Relaxed point defects in Y3BiO6 (R-3)

Each is one defect in a periodic cell, named by the atoms that it adds and removes. Nearby atoms may have rearranged, and its site needn't be the most stable one. Unless it was free, the lattice is the bulk crystal's, which may come from another functional.

Ge in place of one O atom (Bi6GeO35Y18, charge -2), loosely relaxed in r2SCAN:
60
Lattice="4.8427 -8.3878 0 -4.8427 -8.3878 0 0 0 -11.4816" pbc="T T T"
O -1.169 -12.573 -10.798
O -0.98 -9.283 -10.715
O 2.21 -11.344 -10.612
O 3.119 -8.271 -10.388
Y 0.898 -7.823 -10.127
O -3.679 -7.048 -10.147
Y 1.482 -3.603 -10.052
Y -2.262 -5.214 -9.965
Y -0.859 -14.535 -9.753
O 1.692 -5.8 -9.811
O 0.642 -1.54 -9.669
Bi 0.044 -11.107 -9.528
O -1.041 -6.965 -9.17
Y -2.497 -8.654 -8.95
O -0.561 -3.989 -9.027
Y 3.426 -10.147 -8.921
O 0.842 -13.095 -8.612
O -1.99 -10.957 -8.403
O 1.24 -9.392 -8.395
Bi 0.242 -5.722 -7.653
Ge 3.53 -6.958 -7.261
O 3.693 -10.162 -6.702
O -2.778 -8.642 -6.745
Y 0.88 -13.433 -6.368
O -1.654 -5.441 -6.392
Y -2.363 -10.896 -6.187
Y 1.538 -9.154 -6.17
O 1.059 -4.33 -6.117
O 0.509 -7.131 -5.798
O 1.67 -11.478 -5.589
Bi 4.796 -8.361 -5.495
O -1.037 -12.567 -5.268
O -0.645 -9.612 -5.315
Y -0.922 -3.48 -5.323
Y -1.54 -7.474 -5.203
Y 2.24 -5.898 -5.005
O -3.542 -6.418 -4.572
O 0.949 -2.266 -4.632
O 2.593 -8.227 -4.339
Bi 0.122 -11.196 -3.884
O -0.984 -3.774 -3.072
O -1.187 -7.149 -2.986
O 2.104 -5.782 -2.827
Y 0.897 -2.252 -2.531
O -1.671 -10.951 -2.402
Y -3.366 -6.415 -2.373
O 0.636 -12.751 -2.158
Y 2.436 -8.062 -2.19
O 1.032 -9.842 -2.053
O -3.148 -8.619 -1.882
Bi -0.051 -5.55 -1.815
O 3.803 -9.763 -1.663
Y -1.467 -12.962 -1.435
Y -0.955 -8.975 -1.448
O -0.602 -15.169 -1.267
Y 2.376 -11.482 -1.341
O 0.691 -7.49 -0.799
O 1.194 -3.685 -0.76
O -2.054 -5.357 -0.712
Bi -4.677 -8.601 -0.08

Ge in place of one O atom (Bi6GeO35Y18), loosely relaxed in r2SCAN:
60
Lattice="4.8427 -8.3878 0 -4.8427 -8.3878 0 0 0 -11.4816" pbc="T T T"
O -1.216 -12.731 -10.731
O 2.07 -11.36 -10.676
O -0.91 -9.358 -10.698
O 3.063 -8.179 -10.189
O -3.784 -6.978 -10.241
Y 0.828 -7.81 -10.113
Y -2.394 -5.233 -10.052
Y 1.441 -3.639 -10.07
O 0.601 -1.595 -9.844
Bi -0.073 -11.11 -9.52
O 1.685 -5.815 -9.479
Y -0.932 -14.571 -9.418
O -1.118 -6.91 -9.246
Y 3.33 -10.215 -9.115
O -0.684 -3.968 -9.091
Y -2.603 -8.624 -8.939
O 0.743 -13.273 -8.477
O 1.183 -9.392 -8.453
O -2.101 -10.957 -8.445
Bi 0.071 -5.624 -7.7
Ge 4.331 -7.951 -7.171
O 3.6 -9.776 -6.893
O -2.341 -8.607 -6.8
Y 1.035 -13.339 -6.304
Y -2.296 -10.808 -6.23
Y 1.457 -9.187 -6.237
O -1.6 -5.316 -6.236
O 1.071 -4.213 -6.115
O 0.612 -7.123 -5.958
O -1.006 -12.663 -5.568
O 1.767 -11.38 -5.638
Y -0.87 -3.32 -5.341
Y -1.413 -7.441 -5.195
Y 2.294 -5.876 -5.176
O -0.566 -9.635 -5.149
O 0.893 -1.952 -4.693
Bi 0.041 -16.598 -4.617
O 2.587 -8.224 -4.472
O -3.454 -6.33 -4.524
Bi 0.105 -11.28 -3.839
O -0.877 -3.74 -3.153
O -1.204 -7.244 -2.959
O 2.115 -5.77 -3.013
Y 0.917 -2.271 -2.471
O -1.667 -11.002 -2.449
O 1.016 -9.896 -2.26
Y 2.413 -8.071 -2.294
Y -3.341 -6.44 -2.273
O 0.649 -12.783 -2.044
Bi -0.012 -5.582 -1.923
O 3.768 -9.786 -1.694
O -3.108 -8.685 -1.655
Y -0.921 -9.018 -1.453
O -0.671 -15.187 -1.434
Y -1.469 -13.055 -1.412
Y 2.392 -11.506 -1.385
O 0.762 -7.517 -0.82
O -1.968 -5.339 -0.76
O 1.206 -3.79 -0.797
Bi 0.054 -0.127 -0.075

Ge in place of one O atom (Bi6GeO35Y18, charge +2), loosely relaxed in r2SCAN:
60
Lattice="4.8427 -8.3878 0 -4.8427 -8.3878 0 0 0 -11.4816" pbc="T T T"
O -1.235 -12.617 -10.86
O 2.254 -11.316 -10.674
O -0.788 -9.316 -10.657
O -3.561 -7.106 -10.284
Y -2.15 -5.249 -10.08
Y 0.912 -7.85 -10.037
Y 1.525 -3.681 -10.025
Y -0.528 -14.354 -9.774
O 0.692 -1.615 -9.811
Bi 0.071 -11.102 -9.547
O 3.224 -8.056 -9.428
O -0.942 -6.953 -9.2
O 2.028 -5.818 -9.196
Y -2.43 -8.701 -9.071
Y 3.447 -10.348 -8.95
O -0.521 -4.059 -9.028
O 0.973 -13.235 -8.583
O -1.969 -10.954 -8.453
O 1.167 -9.561 -8.386
Ge 2.817 -7.049 -7.84
Bi 0.041 -5.699 -7.472
O -2.788 -8.602 -6.867
O 3.627 -10.019 -6.789
Y 0.957 -13.379 -6.337
Y -2.37 -10.888 -6.29
Y 1.397 -9.185 -6.171
O -1.699 -5.383 -6.155
O 0.996 -4.21 -5.991
Bi -4.834 -8.388 -5.752
O -1.065 -12.704 -5.609
O 0.455 -7.137 -5.613
O 1.661 -11.431 -5.502
O -0.717 -9.66 -5.332
Y -0.967 -3.351 -5.252
Y -1.595 -7.544 -5.098
Y 2.263 -5.892 -5.063
O 0.788 -1.747 -4.668
O 2.827 -8.123 -4.587
O -3.708 -6.619 -4.558
Bi -0.009 -11.259 -3.869
O -0.863 -3.741 -3.074
O 2.105 -5.783 -2.961
O -1.377 -7.344 -2.893
Y 0.863 -2.256 -2.472
O -1.754 -10.923 -2.377
O 0.995 -9.85 -2.355
Y 2.435 -8.061 -2.387
Y -3.444 -6.482 -2.293
O 0.629 -12.776 -2.172
Bi -0.052 -5.596 -1.899
O 3.766 -9.738 -1.739
Y -1.517 -13.01 -1.472
Y 2.372 -11.5 -1.421
Y -0.931 -9.005 -1.407
O -3.259 -8.708 -1.415
O -0.695 -15.173 -1.288
O -2.01 -5.325 -0.797
O 1.113 -3.886 -0.772
O 0.867 -7.537 -0.736
Bi -0.048 -0.204 -0.025

Ge in place of one O atom (Bi6GeO35Y18, charge +4), loosely relaxed in r2SCAN:
60
Lattice="4.8427 -8.3878 0 -4.8427 -8.3878 0 0 0 -11.4816" pbc="T T T"
Ge 2.371 -6.698 -11.395
O -1.196 -12.764 -10.673
O 1.97 -11.43 -10.654
O -1.054 -9.287 -10.658
O 2.991 -8.071 -10.179
Y 1.384 -3.612 -10.168
O 0.511 -1.448 -10.219
Y -2.317 -5.273 -10.011
O -3.849 -7.045 -9.871
O 1.608 -5.936 -9.897
Y 0.544 -8.02 -9.79
Bi -0.063 -11.254 -9.515
O -0.646 -3.951 -9.214
Y 3.326 -10.274 -9.127
Y -0.837 -14.507 -9.011
Y -2.612 -8.74 -9.002
O -1.165 -6.965 -8.941
O 0.84 -13.091 -8.481
O -2.31 -11.027 -8.464
O 1.286 -9.52 -8.4
Bi 0.163 -5.526 -7.583
O -0.849 -14.898 -6.905
O 3.745 -10.032 -6.923
O -2.759 -8.657 -6.81
Y 0.995 -13.426 -6.282
O -1.538 -5.347 -6.31
Y -2.377 -10.906 -6.228
Y 1.543 -9.31 -6.237
O 0.711 -7.183 -6.144
O 1.092 -4.305 -5.904
Bi -4.781 -8.424 -5.742
O -0.975 -12.549 -5.477
O 1.759 -11.457 -5.427
O -0.575 -9.664 -5.345
Y -1.374 -7.528 -5.325
Y -0.867 -3.354 -5.264
Y 2.501 -5.954 -5.193
O -3.439 -6.612 -4.665
O 2.78 -8.281 -4.637
O 0.84 -1.897 -4.635
Bi 0.057 -11.248 -3.918
O -1.049 -7.279 -3.074
O -0.875 -3.73 -3.021
O 2.53 -5.927 -2.95
Y 2.377 -8.216 -2.544
Y -3.061 -6.427 -2.537
Y 0.908 -2.137 -2.462
O -1.704 -10.853 -2.336
O 1.026 -9.876 -2.22
O 0.704 -12.931 -2.058
Bi 0.056 -5.465 -1.986
O -3.15 -8.509 -1.66
O 3.809 -9.641 -1.576
Y -1.416 -12.859 -1.455
Y -0.916 -8.974 -1.422
Y 2.374 -11.511 -1.342
O 1.218 -3.821 -0.885
O -1.798 -5.39 -0.767
O 0.891 -7.592 -0.577
Bi -4.758 -8.262 -0.111

Ge in place of one O atom (Bi6GeO35Y18, charge -1, atomic moments summing to 0.6 μB), loosely relaxed in r2SCAN:
60
Lattice="4.8427 -8.3878 0 -4.8427 -8.3878 0 0 0 -11.4816" pbc="T T T"
O -1.162 -12.533 -10.792
O -0.961 -9.303 -10.707
O 2.193 -11.341 -10.619
O 3.135 -8.272 -10.306
O -3.669 -7.066 -10.179
Y 0.897 -7.821 -10.126
Y -2.276 -5.222 -9.983
Y 1.479 -3.599 -10.047
Y -0.845 -14.524 -9.823
O 1.705 -5.795 -9.806
O 0.633 -1.545 -9.644
Bi 0.031 -11.095 -9.511
O -1.05 -6.962 -9.174
O -0.583 -3.995 -9.006
Y 3.41 -10.185 -8.933
Y -2.503 -8.654 -8.942
O 0.813 -13.137 -8.62
O -1.994 -10.952 -8.402
O 1.273 -9.341 -8.367
Bi 0.22 -5.72 -7.658
Ge 3.568 -6.959 -7.275
O 3.703 -10.023 -6.686
O -2.789 -8.637 -6.722
Y 0.947 -13.412 -6.377
O -1.638 -5.43 -6.378
Y -2.353 -10.904 -6.196
Y 1.515 -9.163 -6.137
O 1.051 -4.317 -6.126
O 0.511 -7.138 -5.796
O 1.698 -11.466 -5.616
Bi 0.007 -16.747 -5.429
O -1.031 -12.642 -5.387
O -0.64 -9.628 -5.286
Y -0.905 -3.446 -5.326
Y -1.527 -7.476 -5.181
Y 2.212 -5.9 -4.996
O -3.554 -6.414 -4.567
O 0.939 -2.231 -4.647
O 2.631 -8.187 -4.362
Bi 0.099 -11.249 -3.876
O -0.965 -3.782 -3.088
O -1.198 -7.153 -2.97
O 2.097 -5.775 -2.831
Y 0.888 -2.258 -2.528
O -1.677 -10.963 -2.431
Y -3.374 -6.422 -2.346
O 1.017 -9.861 -2.16
Y 2.433 -8.06 -2.212
O 0.622 -12.762 -2.133
O -3.157 -8.628 -1.861
Bi -0.053 -5.558 -1.813
O 3.78 -9.764 -1.677
Y -0.954 -8.989 -1.457
Y -1.487 -12.962 -1.424
Y 2.369 -11.489 -1.352
O -0.629 -15.168 -1.21
O 0.707 -7.525 -0.808
O 1.191 -3.678 -0.756
O -2.053 -5.35 -0.721
Bi -4.69 -8.628 -0.066

Ge in place of one O atom (Bi6GeO35Y18, charge +1, atomic moments summing to 0.6 μB), loosely relaxed in r2SCAN:
60
Lattice="4.8427 -8.3878 0 -4.8427 -8.3878 0 0 0 -11.4816" pbc="T T T"
O -1.173 -12.793 -10.702
O 2.042 -11.354 -10.698
O -0.864 -9.346 -10.687
O -3.755 -7.002 -10.164
O 3.104 -8.153 -10.099
Y 0.892 -7.805 -10.083
Y -2.377 -5.235 -10.074
Y 1.476 -3.673 -10.06
O 0.653 -1.605 -9.946
Bi -0.01 -11.151 -9.519
Y -0.877 -14.58 -9.306
O 1.746 -5.832 -9.302
O -1.076 -6.927 -9.241
O -0.657 -3.967 -9.214
Y 3.381 -10.232 -9.139
Y -2.505 -8.684 -9.132
O 0.807 -13.229 -8.447
O -2.085 -10.925 -8.449
O 1.248 -9.428 -8.448
Bi 0.025 -5.577 -7.697
Ge -0.031 -16.63 -7.13
O 3.733 -9.915 -6.894
O -2.861 -8.546 -6.883
Y 1.007 -13.315 -6.257
Y -2.383 -10.844 -6.264
Y 1.453 -9.223 -6.253
O -1.639 -5.303 -6.166
O 0.605 -7.135 -6.071
O 1.033 -4.207 -6.08
O -1.054 -12.657 -5.566
O 1.742 -11.356 -5.504
O -0.674 -9.577 -5.419
Y -0.88 -3.33 -5.265
Y -1.458 -7.437 -5.24
Y 2.244 -5.846 -5.155
O 2.556 -8.144 -4.554
O -3.487 -6.429 -4.565
O 0.924 -1.973 -4.589
Bi -0.017 -16.65 -4.503
Bi -0.01 -11.198 -3.847
O -0.867 -3.729 -3.074
O -1.188 -7.25 -3.036
O 2.074 -5.738 -3.005
Y 0.92 -2.264 -2.384
O -1.683 -10.953 -2.327
O 1.002 -9.847 -2.323
Y 2.396 -8.037 -2.325
Y -3.343 -6.426 -2.319
O 0.635 -12.735 -2.231
Bi -0.022 -5.567 -1.9
O 3.735 -9.756 -1.666
O -3.105 -8.632 -1.611
O -0.667 -15.14 -1.469
Y -1.46 -13.043 -1.4
Y 2.356 -11.485 -1.422
Y -0.915 -8.973 -1.429
O 0.806 -7.511 -0.794
O -2.046 -5.333 -0.787
O 1.222 -3.863 -0.772
Bi 0.014 -0.06 -0.089

Ge in place of one O atom (Bi6GeO35Y18, charge +3, atomic moments summing to 0.7 μB), loosely relaxed in r2SCAN:
60
Lattice="4.8427 -8.3878 0 -4.8427 -8.3878 0 0 0 -11.4816" pbc="T T T"
Ge 2.347 -6.667 -11.412
O -1.185 -12.771 -10.66
O 2.002 -11.418 -10.677
O -1.082 -9.287 -10.677
O 3.002 -8.059 -10.223
Y 1.376 -3.604 -10.128
Y -2.34 -5.273 -10.028
O -3.845 -7.027 -9.886
O 0.506 -1.521 -9.95
Y 0.552 -8.039 -9.803
O 1.619 -5.956 -9.838
Bi -0.065 -11.253 -9.528
O -0.669 -3.993 -9.185
Y 3.335 -10.293 -9.102
Y -0.838 -14.526 -9.036
Y -2.631 -8.748 -9.005
O -1.165 -6.966 -8.966
O 0.83 -13.074 -8.478
O -2.208 -11.06 -8.444
O 1.286 -9.503 -8.377
Bi 0.142 -5.55 -7.608
O -0.845 -14.91 -6.917
O 3.726 -10.04 -6.886
O -2.759 -8.656 -6.808
Y 0.985 -13.419 -6.282
O -1.55 -5.357 -6.308
Y -2.361 -10.906 -6.228
Y 1.533 -9.313 -6.214
O 0.698 -7.19 -6.128
O 1.091 -4.298 -5.939
Bi -4.781 -8.426 -5.736
O -0.98 -12.559 -5.483
O 1.764 -11.465 -5.414
O -0.585 -9.652 -5.334
Y -1.379 -7.519 -5.305
Y -0.86 -3.37 -5.267
Y 2.482 -5.95 -5.209
O -3.452 -6.604 -4.671
O 2.787 -8.254 -4.639
O 0.849 -1.912 -4.648
Bi 0.055 -11.251 -3.893
O -1.02 -7.22 -3.074
O 2.433 -5.873 -2.985
O -0.849 -3.769 -3.03
Y 2.405 -8.184 -2.54
Y -3.094 -6.402 -2.53
Y 0.927 -2.137 -2.471
O -1.683 -10.872 -2.323
O 1.034 -9.856 -2.265
O 0.699 -12.868 -2.098
Bi 0.073 -5.462 -1.945
O -3.109 -8.496 -1.787
O 3.795 -9.667 -1.66
Y -1.418 -12.9 -1.438
Y 2.388 -11.492 -1.359
Y -0.913 -8.963 -1.438
O -1.837 -5.381 -0.77
O 1.207 -3.736 -0.845
O 0.901 -7.659 -0.565
Bi -4.729 -8.295 -0.16
